Relaxed surfaces of ScVO4 (Cmcm)

Miller indices refer to the conventional cell with roughly a = 5.7 Å, b = 8.4 Å, c = 6.5 Å. A slab's termination, or an adsorbate's site, needn't be the most stable one. Unless it was free, the lattice is the bulk crystal's, which may come from another functional.

A (011) slab (40 O, 10 Sc and 10 V atoms), relaxed in r2SCAN+rVV10:
60
Lattice="5.6803 0 0 0 10.5691 0 0 0 27.4766" pbc="T T F"
O 0 4.727 7.33
O 0 10.291 7.419
O 1.398 2.224 7.54
O 4.282 2.224 7.54
V 0 1.375 7.986
Sc 2.84 3.116 8.578
Sc 0 8.837 8.719
O 0 6.9 8.841
V 0 5.169 8.85
O 1.503 4.535 9.605
O 4.177 4.535 9.605
O 0 1.3 9.683
O 2.84 1.784 10.105
O 2.84 7.129 10.1
O 1.374 9.464 10.061
O 4.307 9.464 10.061
V 2.84 8.688 10.648
Sc 2.84 5.278 11.039
Sc 0 0.058 11.248
V 2.84 1.922 11.759
O 2.84 3.523 12.17
O 2.84 8.759 12.299
O 1.377 1.159 12.38
O 4.303 1.159 12.38
O 1.478 6.14 12.518
O 4.202 6.14 12.518
O 0 3.773 12.664
O 0 9.097 12.697
V 0 5.377 13.115
Sc 0 1.988 13.738
Sc 2.84 7.273 13.738
V 0 9.168 14.361
O 0 0.203 14.813
O 0 5.449 14.78
O 1.478 8.405 14.958
O 4.202 8.405 14.958
O 1.377 2.818 15.096
O 4.303 2.818 15.096
O 2.84 5.787 15.177
O 2.84 0.453 15.307
V 2.84 2.054 15.717
Sc 0 3.919 16.229
Sc 2.84 9.268 16.437
V 2.84 5.858 16.829
O 2.84 2.192 17.372
O 1.374 5.081 17.415
O 4.307 5.081 17.415
O 2.84 7.417 17.377
O 0 2.677 17.794
O 1.503 10.011 17.872
O 4.177 10.011 17.872
O 0 7.645 18.636
V 0 9.377 18.626
Sc 0 5.709 18.758
Sc 2.84 0.86 18.899
V 0 2.601 19.491
O 1.398 1.752 19.936
O 4.282 1.752 19.936
O 0 4.255 20.058
O 0 9.819 20.146

A (112) slab (32 O, 8 Sc and 8 V atoms), relaxed in r2SCAN+rVV10 with the first 22 atoms held:
48
Lattice="5.0483 0 0 -1.3431 11.4124 0 0 0 24.6606" pbc="T T F"
O 0.917 0.078 10.244
O 2.468 5.615 10.361
O 1.706 2.948 10.556
V 1.204 10.932 10.629
Sc 0 1.841 10.996
Sc 1.853 7.548 10.996
O 3.342 0.734 11.437
V 2.501 4.163 11.364
O 1.237 9.48 11.632
O 4.131 3.605 11.749
O 0.146 6.743 11.875
O 1.706 4.487 12.785
O 2.77 7.626 12.912
O 0.616 1.751 13.028
O 3.559 10.496 13.224
V -0.648 7.068 13.297
Sc 0 3.683 13.664
Sc 1.853 9.389 13.664
V 0.648 0.298 14.031
O 0.146 8.282 14.104
O -0.616 5.615 14.3
O 0.935 11.152 14.416
O -0.062 1.595 6.896
O 3.1 3.885 7.48
O 3.48 6.923 7.733
V 4.511 3.018 7.781
O -0.654 9.638 7.913
O 0.586 4.258 8.059
Sc 5.012 0.074 8.321
Sc 2.095 5.552 8.339
V -0.69 8.065 8.639
O 0.893 7.354 9.035
O 1.966 10.734 9.141
O 4.285 2.032 9.205
O 3.539 8.272 10.088
O 3.362 2.958 14.573
O 4.935 0.496 15.52
O 2.616 9.198 15.456
O 0.959 3.876 15.626
V 2.543 3.165 16.021
Sc -0.242 5.679 16.321
Sc 1.889 11.156 16.34
O 1.266 6.972 16.602
O 2.507 1.592 16.748
O 3.421 4.307 16.927
V 2.39 8.212 16.879
O 3.801 7.345 17.181
O 1.915 9.635 17.764

A (010) slab (48 O, 12 Sc and 12 V atoms), relaxed in r2SCAN+rVV10:
72
Lattice="5.6803 0 0 0 12.9658 0 0 0 27.4209" pbc="T T F"
O 1.739 5.159 7.487
O 4.053 11.64 7.487
O 4.541 4.667 7.713
O 1.251 11.148 7.713
V 3.089 5.055 8.487
V 2.703 11.534 8.487
Sc 0.449 4.434 8.825
Sc 5.343 10.917 8.826
O 5.653 2.502 9.307
O 0.141 8.984 9.309
O 3.186 6.411 9.497
O 2.607 12.889 9.5
O 2.501 3.81 9.572
O 3.29 10.287 9.569
O 0.263 6.223 9.847
O 5.532 12.708 9.844
V 5.654 1.298 10.456
V 0.136 7.78 10.458
O 1.43 1.491 11.422
O 4.191 1.528 11.401
O 1.596 8.011 11.407
O 4.358 7.973 11.419
Sc 2.818 3.122 11.546
Sc 2.923 6.339 11.51
Sc 2.971 9.604 11.545
Sc 2.862 12.822 11.513
O 4.259 4.677 11.749
O 1.53 11.158 11.752
O 1.503 4.738 11.865
O 4.285 11.225 11.858
V 0.014 4.725 12.809
V 0.089 11.209 12.808
O 2.898 0.152 13.585
O 2.874 2.853 13.616
O 2.916 6.634 13.581
O 2.935 9.334 13.614
O 0.103 12.575 13.75
O 0.012 3.391 13.787
O 5.679 6.091 13.751
O 0.072 9.876 13.785
V 2.878 1.488 14.559
V 2.892 7.969 14.556
O 1.396 1.471 15.513
O 1.397 7.955 15.493
O 4.321 1.466 15.611
O 4.323 7.946 15.622
Sc 0.01 6.365 15.817
Sc 0.007 12.846 15.816
Sc 0.037 3.1 15.861
O 4.3 4.731 15.934
Sc 0.041 9.582 15.86
O 4.301 11.21 15.915
O 1.385 4.775 15.968
O 1.388 11.258 15.974
V 2.849 4.532 16.908
V 2.855 11.012 16.901
O 2.672 2.976 17.511
O 2.674 9.455 17.505
O 0.371 0.567 17.786
O 0.376 7.07 17.783
O 5.42 3.178 17.869
O 5.419 9.679 17.868
O 2.893 5.735 18.06
O 2.906 12.216 18.05
Sc 2.442 1.187 18.526
Sc 2.445 7.674 18.532
V 5.485 1.814 18.875
V 5.488 8.315 18.874
O 4.026 1.434 19.641
O 4.033 7.928 19.641
O 1.156 1.899 19.875
O 1.16 8.398 19.874

A (111) slab (48 O, 12 Sc and 12 V atoms), relaxed in r2SCAN+rVV10:
72
Lattice="8.2167 0 0 -2.2765 9.8367 0 0 0 26.3094" pbc="T T F"
O 3.506 8.626 7.404
O 5.128 3.533 7.535
O 7.68 1.525 8.308
O 2.585 4.172 8.35
Sc 5.138 9.405 8.347
O 5.656 7.342 8.513
O 1.1 9.189 8.57
V 4.167 3.614 8.796
V 2.595 8.469 8.798
O -0.371 4.164 9.199
Sc 1.358 5.229 9.474
O 2.709 6.855 9.463
O 4.098 1.939 9.579
V -0.277 2.568 9.64
O -0.023 6.793 9.574
O -1.441 9.283 9.663
Sc 2.463 0.74 9.77
V -1.503 7.515 9.782
O 3.653 9.473 9.793
O 4.802 4.713 9.972
O 1.307 2.364 10.171
Sc 5.175 1.19 11.149
O 6.961 2.202 11.084
Sc 4.008 6.095 11.09
O 5.895 7.104 11.277
O 2.174 5.019 11.361
O 3.365 0.078 11.452
O 3.157 7.737 12.178
O 4.283 2.668 12.308
O 0.792 0.402 12.39
O -0.389 5.225 12.39
V 1.173 4.802 12.796
O 4.826 5.332 12.948
V 0.01 9.677 12.859
O 6.097 0.468 12.952
Sc 7.709 1.875 13.083
Sc 6.498 6.595 13.226
O 1.164 3.137 13.361
O -0.107 8.001 13.357
V 4.817 3.668 13.513
V 3.703 8.629 13.45
O 6.379 3.245 13.919
O 5.198 8.067 13.919
O 1.707 5.801 14.002
O 2.832 0.733 14.131
O 3.816 3.451 14.948
O 2.625 8.392 14.857
O 0.095 1.366 15.032
Sc 1.982 2.375 15.22
O -0.971 6.268 15.225
Sc 0.815 7.28 15.161
O 4.683 6.106 16.139
O 1.188 3.757 16.338
V 7.493 0.954 16.527
Sc 3.527 7.73 16.54
O 0.061 8.833 16.517
O 5.154 9.024 16.646
O 6.013 1.677 16.735
V 6.267 5.901 16.67
O 1.892 6.53 16.731
O 3.281 1.614 16.846
Sc 4.632 3.24 16.835
O 6.361 4.305 17.111
V 3.395 0.001 17.511
V 1.823 4.856 17.514
O 2.614 9.117 17.74
O 0.334 1.128 17.797
O 3.405 4.298 17.96
O 6.526 6.944 18.001
Sc -1.424 8.902 17.963
O 0.862 4.936 18.774
O 0.208 9.68 18.906

A (001) slab (32 O, 8 Sc and 8 V atoms), relaxed in r2SCAN+rVV10:
48
Lattice="5.0483 0 0 -1.3431 9.3922 0 0 0 27.8658" pbc="T T F"
O 3.804 7.117 7.422
O 1.821 0.858 7.606
Sc -1.078 9.066 7.853
V 2.582 1.573 9.004
O 2.574 3.243 8.998
O 0.758 5.639 8.962
V -0.666 6.515 8.951
O 4.22 0.846 9.069
O -0.42 8.178 9.516
O 3.314 5.804 10.004
O 1.78 1.16 10.393
Sc 1.774 4.571 10.414
Sc 0.058 0.102 10.921
O 0.106 3.401 10.889
O 2.083 8.306 11.012
O 1.238 5.931 12.141
O 2.744 3.688 12.2
V 4.362 3.008 12.299
V 1.238 7.686 12.3
O -0.382 8.4 12.422
O 4.415 1.249 12.489
O 0.121 3.648 13.596
O 2.025 8.134 13.694
Sc 1.862 4.765 13.765
Sc 3.696 9.323 14.101
O 3.533 5.955 14.172
O 1.732 1.048 14.269
O 2.486 3.447 15.377
O 0.892 5.688 15.444
V 2.539 1.688 15.567
V -0.728 6.402 15.566
O 4.157 1.008 15.666
O -0.729 8.157 15.724
Sc 1.795 4.594 16.944
O 3.475 5.782 16.854
O 1.747 1.295 16.977
Sc 0.079 0.125 17.452
O 0.073 3.536 17.473
O 2.244 8.284 17.862
O 0.93 5.91 18.35
O 2.681 3.85 18.797
O 4.327 1.453 18.867
V 4.319 3.123 18.862
V 1.176 7.573 18.915
O -0.248 8.45 18.903
Sc 1.587 5.022 20.013
O 0.032 3.838 20.26
O 1.754 6.971 20.444

A (111) slab (48 O, 12 Sc and 12 V atoms), relaxed in r2SCAN+rVV10:
72
Lattice="5.0483 0 0 -1.3431 16.0102 0 0 0 26.3983" pbc="T T F"
O 0.423 15.31 7.487
O 1.14 11.52 7.611
Sc 0.516 13.482 7.964
O 3.624 1.706 8.35
O 0.004 9.024 8.393
O 0.313 4.346 8.518
O 3.638 13.147 8.479
V 0.944 10.38 8.85
Sc 2.078 0.285 9.096
O 2.292 6.487 9.084
V 4.579 2.812 9.155
Sc 3.598 8.079 9.431
O 2.507 9.868 9.541
O 1.433 14.318 9.601
O 0.977 2.009 9.703
V 1.02 5.523 9.662
V 3.106 13.949 9.868
O -0.177 6.596 10.008
O -1.076 15.341 10.028
O 0.138 11.207 10.069
O 3.663 3.305 10.44
O 1.392 4.729 11.186
O 3.154 12.858 11.248
O 2.629 0.694 11.333
O 4.149 8.772 11.305
Sc 3.544 10.776 11.257
Sc 1.961 2.639 11.453
O 3.508 6.258 12.385
O 1.899 10.259 12.408
O 0.161 2.318 12.468
O 0.393 14.291 12.458
V 4.315 7.677 12.683
V 1.24 15.687 12.763
O -0.498 11.458 13.044
O 2.781 3.461 13.232
Sc 1.853 5.38 13.199
O 0.924 7.299 13.166
Sc 3.705 13.385 13.199
O 2.86 15.312 13.355
V 1.122 11.083 13.635
V 4.438 3.083 13.715
O 3.544 8.442 13.931
O 1.969 12.479 13.941
O 1.806 0.501 13.991
O 0.197 4.502 14.013
Sc 1.744 8.121 14.945
O 4.605 1.988 15.093
O 1.077 10.066 15.066
Sc -1.181 15.994 15.141
O 2.313 6.031 15.212
O -0.792 13.912 15.151
O 0.042 7.455 15.958
O 2.224 15.563 16.33
O 3.882 4.164 16.39
O 3.439 11.429 16.371
V -0.743 12.821 16.53
V 2.685 5.237 16.736
O 2.728 8.751 16.695
O 0.929 12.452 16.797
O 1.198 0.892 16.857
Sc 0.107 2.681 16.967
V 4.175 7.948 17.243
O 1.413 4.273 17.314
Sc 1.627 10.475 17.302
V 2.761 0.38 17.549
O 3.392 6.414 17.88
O 3.773 13.624 17.92
O 3.701 1.736 18.005
O 0.082 9.054 18.048
Sc 1.846 13.288 18.435
O 1.223 15.251 18.787
O 1.939 11.46 18.911

A (010) slab (80 O, 20 Sc and 20 V atoms), relaxed in r2SCAN+rVV10 with the first 40 atoms held:
120
Lattice="5.6803 0 0 0 12.9658 0 0 0 35.7682" pbc="T T F"
V 2.84 1.621 14.649
V 2.84 8.104 14.649
O 1.362 1.621 15.615
O 4.318 1.621 15.615
O 1.362 8.104 15.615
O 4.318 8.104 15.615
Sc 0 0 15.797
Sc 0 3.241 15.797
Sc 0 6.483 15.797
Sc 0 9.724 15.797
O 1.362 4.862 15.98
O 4.318 4.862 15.98
O 1.362 11.345 15.98
O 4.318 11.345 15.98
V 2.84 4.862 16.946
V 2.84 11.345 16.946
O 0 0.266 17.861
O 0 2.975 17.861
O 2.84 3.508 17.907
O 2.84 6.217 17.907
O 0 6.749 17.861
O 0 9.458 17.861
O 2.84 9.991 17.907
O 2.84 12.699 17.907
V 0 1.621 18.822
V 0 8.104 18.822
O 1.478 1.621 19.789
O 4.203 1.621 19.789
O 1.478 8.104 19.789
O 4.203 8.104 19.789
Sc 2.84 0 19.971
Sc 2.84 3.241 19.971
Sc 2.84 6.483 19.971
Sc 2.84 9.724 19.971
O 1.478 4.862 20.153
O 4.203 4.862 20.153
O 1.478 11.345 20.153
O 4.203 11.345 20.153
V 0 4.862 21.12
V 0 11.345 21.12
O 1.683 5.277 7.545
O 4.005 11.76 7.545
O 4.483 4.783 7.765
O 1.204 11.265 7.765
V 3.029 5.149 8.547
V 2.658 11.632 8.547
Sc 0.389 4.555 8.878
Sc 5.299 11.038 8.878
O 5.578 2.628 9.372
O 0.108 9.11 9.372
O 2.575 0.005 9.583
O 2.442 3.88 9.601
O 3.112 6.488 9.583
O 3.245 10.363 9.601
O 0.189 6.351 9.885
O 5.498 12.835 9.885
V 5.594 1.417 10.511
V 0.093 7.9 10.511
O 1.374 1.613 11.475
O 4.133 1.63 11.464
O 1.554 8.113 11.463
O 4.313 8.096 11.475
Sc 2.769 3.229 11.586
Sc 2.899 6.468 11.599
Sc 2.917 9.712 11.586
Sc 2.787 12.951 11.599
O 4.216 4.782 11.757
O 1.47 11.265 11.757
O 1.472 4.866 11.871
O 4.214 11.349 11.871
V 5.657 4.837 12.794
V 0.029 11.32 12.794
O 2.839 0.269 13.684
O 2.822 2.963 13.667
O 5.666 3.485 13.748
O 5.623 6.202 13.735
O 2.843 6.752 13.684
O 2.861 9.446 13.667
O 0.018 9.968 13.748
O 0.061 12.685 13.735
O 2.849 0.247 22.02
O 2.856 2.965 22.033
O 2.85 6.73 22.02
O 2.856 9.448 22.033
O 5.675 3.513 22.088
O 0 6.207 22.099
O 5.675 9.996 22.088
O 0 12.69 22.099
V 2.83 1.6 22.972
V 2.83 8.083 22.972
O 1.337 1.593 23.901
O 1.337 8.076 23.901
O 4.272 1.576 24.007
O 4.272 8.059 24.007
Sc 5.655 3.23 24.175
Sc 5.641 6.472 24.178
Sc 5.655 9.713 24.175
Sc 5.641 12.955 24.178
O 4.251 4.846 24.267
O 1.335 4.885 24.318
O 4.251 11.329 24.267
O 1.335 11.368 24.318
V 2.804 4.651 25.252
V 2.803 11.134 25.252
O 2.646 3.103 25.87
O 2.646 9.586 25.87
O 0.324 0.648 26.156
O 5.393 3.266 26.186
O 0.324 7.131 26.157
O 5.393 9.749 26.186
O 2.861 5.859 26.394
O 2.861 12.342 26.394
Sc 2.399 1.311 26.878
Sc 2.399 7.794 26.878
V 5.441 1.919 27.216
V 5.441 8.402 27.217
O 3.98 1.558 27.991
O 3.981 8.041 27.991
O 1.109 2.024 28.219
O 1.109 8.506 28.219

A (112) slab (48 O, 12 Sc and 12 V atoms), relaxed in r2SCAN+rVV10 with the first 24 atoms held:
72
Lattice="5.0483 0 0 -1.3431 11.4124 0 0 0 29.9959" pbc="T T F"
O 1.706 4.487 12.785
O 2.77 7.626 12.912
O 0.616 1.751 13.028
O 3.559 10.496 13.224
V -0.648 7.068 13.297
Sc 0 3.683 13.664
Sc 1.853 9.389 13.664
V 0.648 0.298 14.031
O 0.146 8.282 14.104
O -0.616 5.615 14.3
O 0.935 11.152 14.416
O 3.342 2.878 14.543
O 4.902 0.622 15.453
O 0.917 3.761 15.58
O 2.468 9.298 15.696
O 1.706 6.631 15.891
V 2.548 3.203 15.965
Sc 0 5.524 16.332
Sc 1.853 11.23 16.332
V 2.501 7.845 16.699
O 3.342 4.417 16.772
O 2.58 1.75 16.968
O 4.131 7.287 17.084
O 0.146 10.426 17.211
O -0.043 1.622 6.91
O 3.093 3.869 7.458
O 3.481 6.929 7.683
V 4.51 3.023 7.81
O -0.649 9.64 7.894
O 0.574 4.276 8.069
Sc 5.027 0.094 8.297
Sc 2.124 5.517 8.297
V -0.691 8.06 8.598
O 0.897 7.34 8.998
O 1.965 10.777 9.07
O 4.28 2.065 9.241
O 3.537 8.247 10.048
O 0.912 0.131 10.177
O 2.501 5.547 10.307
O 1.673 2.922 10.59
V 1.187 10.935 10.555
Sc 1.822 7.521 10.897
Sc -0.029 1.807 11.07
V 2.495 4.125 11.371
O 3.292 0.67 11.466
O 1.241 9.468 11.529
O 4.117 3.59 11.79
O 0.154 6.734 11.88
O 1.699 8.179 18.116
O 2.784 11.323 18.206
O -0.096 2.831 18.53
O 0.611 5.445 18.467
V -0.642 10.788 18.625
Sc 3.224 1.694 18.926
Sc 0.031 7.392 19.099
O 1.523 0.579 19.406
V 0.666 3.978 19.441
O -0.649 9.366 19.689
O 2.284 3.37 19.819
O 3.364 6.666 19.948
O 3.964 1.436 20.755
O -0.112 4.136 20.926
O 0.955 7.573 20.998
V 2.544 6.853 21.398
Sc 3.217 3.407 21.699
Sc -0.271 9.395 21.699
O 1.279 10.637 21.927
O 2.502 5.273 22.102
V 3.734 0.477 22.186
O 3.42 7.984 22.313
O -1.241 11.044 22.538
O 3.238 1.879 23.086

A (011) slab (56 O, 14 Sc and 14 V atoms), relaxed in r2SCAN+rVV10 with the first 26 atoms held:
84
Lattice="5.6803 0 0 0 10.5691 0 0 0 32.5967" pbc="T T F"
Sc 0 1.988 13.738
Sc 2.84 7.273 13.738
V 0 9.174 14.314
O 0 0.195 14.794
O 0 5.443 14.822
O 1.478 8.411 14.906
O 4.203 8.411 14.906
O 1.362 2.838 15.13
O 4.318 2.838 15.13
O 2.84 0.485 15.243
O 2.84 5.806 15.215
V 2.84 2.075 15.723
Sc 0 3.977 16.298
Sc 2.84 9.261 16.298
V 2.84 5.878 16.874
O 2.84 2.147 17.382
O 2.84 7.468 17.354
O 1.362 5.115 17.467
O 4.318 5.115 17.467
O 1.478 10.111 17.69
O 4.203 10.111 17.69
O 0 2.51 17.775
O 0 7.758 17.803
V 0 9.348 18.283
Sc 2.84 0.68 18.858
Sc 0 5.965 18.858
O 0 4.738 7.335
O 0 10.308 7.413
O 1.4 2.242 7.526
O 4.28 2.242 7.526
V 0 1.395 7.969
Sc 2.84 3.13 8.574
Sc 0 8.848 8.711
O 0 6.913 8.845
V 0 5.18 8.855
O 1.504 4.545 9.608
O 4.177 4.545 9.608
O 0 1.333 9.667
O 1.375 9.48 10.05
O 4.305 9.48 10.05
O 2.84 1.796 10.101
O 2.84 7.137 10.102
V 2.84 8.7 10.642
Sc 2.84 5.287 11.047
Sc 0 0.089 11.22
V 2.84 1.933 11.756
O 2.84 3.533 12.17
O 2.84 8.764 12.292
O 1.375 1.171 12.372
O 4.305 1.171 12.372
O 1.473 6.138 12.536
O 4.207 6.138 12.536
O 0 3.779 12.682
O 0 9.114 12.654
V 0 5.376 13.151
V 0 2.577 19.445
O 0 4.174 19.915
O 0 9.408 19.943
O 1.473 1.815 20.061
O 4.207 1.815 20.061
O 1.375 6.782 20.224
O 4.305 6.782 20.224
O 2.84 9.758 20.305
O 2.84 4.42 20.427
V 2.84 6.02 20.84
Sc 0 7.864 21.377
Sc 2.84 2.666 21.55
V 2.84 9.823 21.955
O 2.84 0.816 22.494
O 2.84 6.157 22.496
O 1.375 9.043 22.547
O 4.305 9.043 22.547
O 0 6.62 22.929
O 1.504 3.408 22.989
O 4.177 3.408 22.989
V 0 2.773 23.742
O 0 1.04 23.752
Sc 0 9.674 23.885
Sc 2.84 4.823 24.022
V 0 6.558 24.628
O 1.4 5.711 25.071
O 4.28 5.711 25.071
O 0 8.214 25.184
O 0 3.215 25.261
